Relaxed structures: Pnnm Zr2Se(100) on Fm-3m Al(111)

2 cells of Zr2Se(100) on 17 of Al(111), with [001] along [2-31]; the film is strained by +3.5% and −1.7% in the plane and −0.7% along its normal. The learned potential PET-MAD placed the film on the substrate, for up to three pairs of terminations. DFT then relaxed up to 6 Å on each side of the interface, with the rest of the substrate held and the rest of the film rigid, and the same atoms of each slab alone.

The interface (102 Al, 24 Se and 48 Zr atoms), relaxed in r2SCAN+rVV10:
174
Lattice="-1.4063 7.3076 0 -15.4698 -2.4359 0 0 0 40.32" pbc="T T F"
Al -14.065 -1.633 7.278
Al -11.252 -1.633 7.278
Al -15.472 0.803 7.278
Al -12.659 0.803 7.278
Al -9.846 0.803 7.278
Al -7.034 0.803 7.278
Al -4.221 0.803 7.278
Al -1.408 0.803 7.278
Al -14.065 3.239 7.278
Al -11.252 3.239 7.278
Al -8.44 3.239 7.278
Al -5.627 3.239 7.278
Al -2.814 3.239 7.278
Al -9.846 5.675 7.278
Al -7.034 5.675 7.278
Al -4.221 5.675 7.278
Al -1.408 5.675 7.278
Al -15.468 -0.816 9.597
Al -12.655 -0.816 9.597
Al -9.843 -0.816 9.597
Al -7.03 -0.816 9.597
Al -14.062 1.62 9.597
Al -11.249 1.62 9.597
Al -8.437 1.62 9.597
Al -5.624 1.62 9.597
Al -2.811 1.62 9.597
Al -15.468 4.056 9.597
Al -12.655 4.056 9.597
Al -9.843 4.056 9.597
Al -7.03 4.056 9.597
Al -4.217 4.056 9.597
Al -1.405 4.056 9.597
Al -5.624 6.492 9.597
Al -2.811 6.492 9.597
Al -14.063 0 11.893
Al -11.251 0 11.893
Al -8.438 0 11.893
Al -5.625 0 11.893
Al -2.813 0 11.893
Al 0 0 11.893
Al -15.47 2.436 11.893
Al -12.657 2.436 11.893
Al -9.844 2.436 11.893
Al -7.032 2.436 11.893
Al -4.219 2.436 11.893
Al -1.406 2.436 11.893
Al -14.063 4.872 11.893
Al -11.251 4.872 11.893
Al -8.438 4.872 11.893
Al -5.625 4.872 11.893
Al -2.813 4.872 11.893
Al -14.063 -1.624 14.19
Al -11.251 -1.624 14.19
Al -15.47 0.812 14.19
Al -12.657 0.812 14.19
Al -9.844 0.812 14.19
Al -7.032 0.812 14.19
Al -4.219 0.812 14.19
Al -1.406 0.812 14.19
Al -14.063 3.248 14.19
Al -11.251 3.248 14.19
Al -8.438 3.248 14.19
Al -5.625 3.248 14.19
Al -2.813 3.248 14.19
Al -9.844 5.684 14.19
Al -7.032 5.684 14.19
Al -4.219 5.684 14.19
Al -1.406 5.684 14.19
Al -15.436 -0.819 16.38
Al -2.961 1.609 16.412
Al -1.373 4.015 16.4
Al -15.376 4.052 16.374
Al -2.85 6.515 16.417
Al -12.59 -0.767 16.45
Al -9.803 -0.803 16.539
Al -13.969 1.649 16.472
Al -11.125 1.729 16.474
Al -12.525 4.107 16.459
Al -4.341 4.076 16.465
Al -5.796 6.452 16.546
Al -5.803 1.627 16.628
Al -7.229 3.969 16.616
Al -7.12 -0.856 16.877
Al -8.605 1.514 17.544
Al -9.948 4.1 17.646
Al -1.485 2.199 18.548
Al -2.657 4.85 18.484
Al -16.691 4.856 18.542
Al -2.882 -0.303 18.691
Al -14.081 0.005 18.696
Al -11.29 0.182 18.721
Al -15.307 2.479 18.652
Al -13.962 4.95 18.655
Al -4.328 2.693 18.828
Al -12.287 2.779 18.848
Al -6.098 4.837 19.012
Al -5.524 0.342 19.077
Al -7.358 2.432 19.712
Al -8.712 5.769 19.746
Al -11.61 5.363 20
Al -9.151 0.497 20.385
Al -9.921 3.373 20.356
Se -1.462 3.394 20.844
Se -2.151 6.97 20.856
Zr -3.877 4.838 21.021
Zr -3.095 1.206 21.061
Se -13.417 1.443 21.397
Se -14.173 5.126 21.42
Zr -6.404 0.624 21.902
Zr -7.111 4.332 21.866
Zr -15.02 -0.655 22.062
Zr -15.683 2.978 22.067
Zr -9.947 5.73 22.367
Zr -11.413 -0.096 22.499
Zr -12.132 3.553 22.488
Se -4.812 2.793 22.632
Se -5.493 6.465 22.611
Zr -9.111 2.108 22.675
Zr -2.052 3.239 23.407
Zr -2.744 6.912 23.424
Zr -14.044 1.373 24.125
Zr -14.747 5.042 24.132
Se -11.248 1.821 24.539
Se -11.942 5.467 24.519
Zr -3.877 1.068 24.629
Zr -4.571 4.732 24.611
Zr -7.479 6.152 24.646
Zr -6.773 2.511 24.663
Zr -8.846 0.259 25.131
Zr -9.573 3.99 25.131
Zr -15.784 -0.787 25.623
Zr -16.486 2.868 25.614
Se -2.637 3.145 26.023
Se -3.34 6.793 26.028
Zr -12.261 -0.217 26.15
Zr -12.964 3.436 26.15
Se -6.43 0.692 26.731
Se -7.133 4.346 26.731
Se -14.51 1.298 26.847
Se -15.213 4.952 26.847
Zr -4.884 2.83 27.425
Zr -5.587 6.484 27.425
Se -10.017 0.089 27.613
Se -10.721 3.743 27.613
Zr -8.388 2.251 28.039
Zr -9.091 5.905 28.039
Zr -1.488 3.363 28.455
Zr -2.191 7.016 28.455
Zr -14.179 -0.544 28.876
Zr -11.926 1.654 28.909
Zr -14.882 3.109 28.876
Zr -12.629 5.308 28.909
Se -3.152 1.229 28.974
Se -3.855 4.883 28.974
Zr -5.965 0.778 29.526
Zr -6.668 4.432 29.526
Zr -9.322 0.197 30.266
Zr -10.025 3.851 30.266
Se -12.169 -0.274 30.942
Zr -4.2 2.95 30.853
Se -12.872 3.379 30.942
Zr -4.903 6.604 30.853
Zr -1.149 1.492 30.95
Zr -1.852 5.146 30.95
Zr -14.565 1.231 31.286
Zr -15.268 4.884 31.286
Zr -7.608 2.382 31.75
Zr -8.312 6.036 31.75
Zr -10.961 1.809 32.187
Zr -11.665 5.462 32.187
Se -5.272 0.883 32.283
Se -5.975 4.537 32.283
Se -8.844 0.294 33.076
Se -9.547 3.947 33.076

The strained slab of Pnnm Zr2Se(100) alone (24 Se and 48 Zr atoms), relaxed in r2SCAN+rVV10:
72
Lattice="-1.4063 7.3076 0 -15.4698 -2.4359 0 0 0 25.6" pbc="T T F"
Se -1.561 3.342 6.508
Se -2.264 6.995 6.508
Se -13.453 1.494 7.266
Se -14.156 5.148 7.266
Zr -3.001 1.201 7.412
Zr -3.704 4.855 7.412
Zr -15.075 -0.658 7.846
Zr -15.778 2.995 7.846
Zr -6.537 0.621 8.254
Zr -7.24 4.275 8.254
Zr -9.314 2.102 8.584
Zr -10.018 5.756 8.583
Zr -11.642 -0.086 8.675
Se -4.838 2.779 8.735
Zr -12.344 3.567 8.675
Se -5.541 6.433 8.735
Zr -2.023 3.256 9.327
Zr -2.726 6.91 9.327
Zr -14.115 1.387 10.057
Zr -14.818 5.041 10.057
Se -11.322 1.833 10.605
Se -12.026 5.487 10.605
Zr -3.902 1.061 10.715
Zr -6.87 2.499 10.701
Zr -4.605 4.714 10.715
Zr -7.573 6.153 10.701
Zr -8.937 0.308 11.108
Zr -9.64 3.962 11.108
Zr -0.371 1.651 11.569
Zr -1.075 5.305 11.569
Se -2.68 3.152 11.997
Se -3.383 6.806 11.997
Zr -12.326 -0.217 12.154
Zr -13.029 3.437 12.154
Se -6.495 0.693 12.735
Se -7.198 4.346 12.735
Se -14.575 1.299 12.851
Se -15.278 4.953 12.851
Zr -4.949 2.831 13.429
Zr -5.652 6.484 13.429
Se -10.082 0.09 13.617
Se -10.786 3.743 13.617
Zr -8.453 2.252 14.044
Zr -9.156 5.905 14.044
Zr -1.553 3.363 14.46
Zr -2.256 7.017 14.46
Zr -14.244 -0.544 14.881
Zr -11.991 1.654 14.914
Zr -14.947 3.11 14.881
Zr -12.694 5.308 14.914
Se -3.217 1.23 14.979
Se -3.92 4.884 14.979
Zr -6.03 0.778 15.531
Zr -6.733 4.432 15.531
Zr -9.386 0.197 16.27
Zr -10.09 3.851 16.27
Se -12.234 -0.274 16.946
Zr -4.265 2.95 16.857
Se -12.937 3.38 16.946
Zr -4.968 6.604 16.857
Zr -1.214 1.493 16.954
Zr -1.917 5.147 16.954
Zr -14.63 1.231 17.29
Zr -15.333 4.885 17.29
Zr -7.673 2.383 17.754
Zr -8.376 6.037 17.754
Zr -11.026 1.809 18.192
Zr -11.73 5.463 18.192
Se -5.337 0.883 18.287
Se -6.04 4.537 18.287
Se -8.909 0.294 19.08
Se -9.612 3.948 19.08
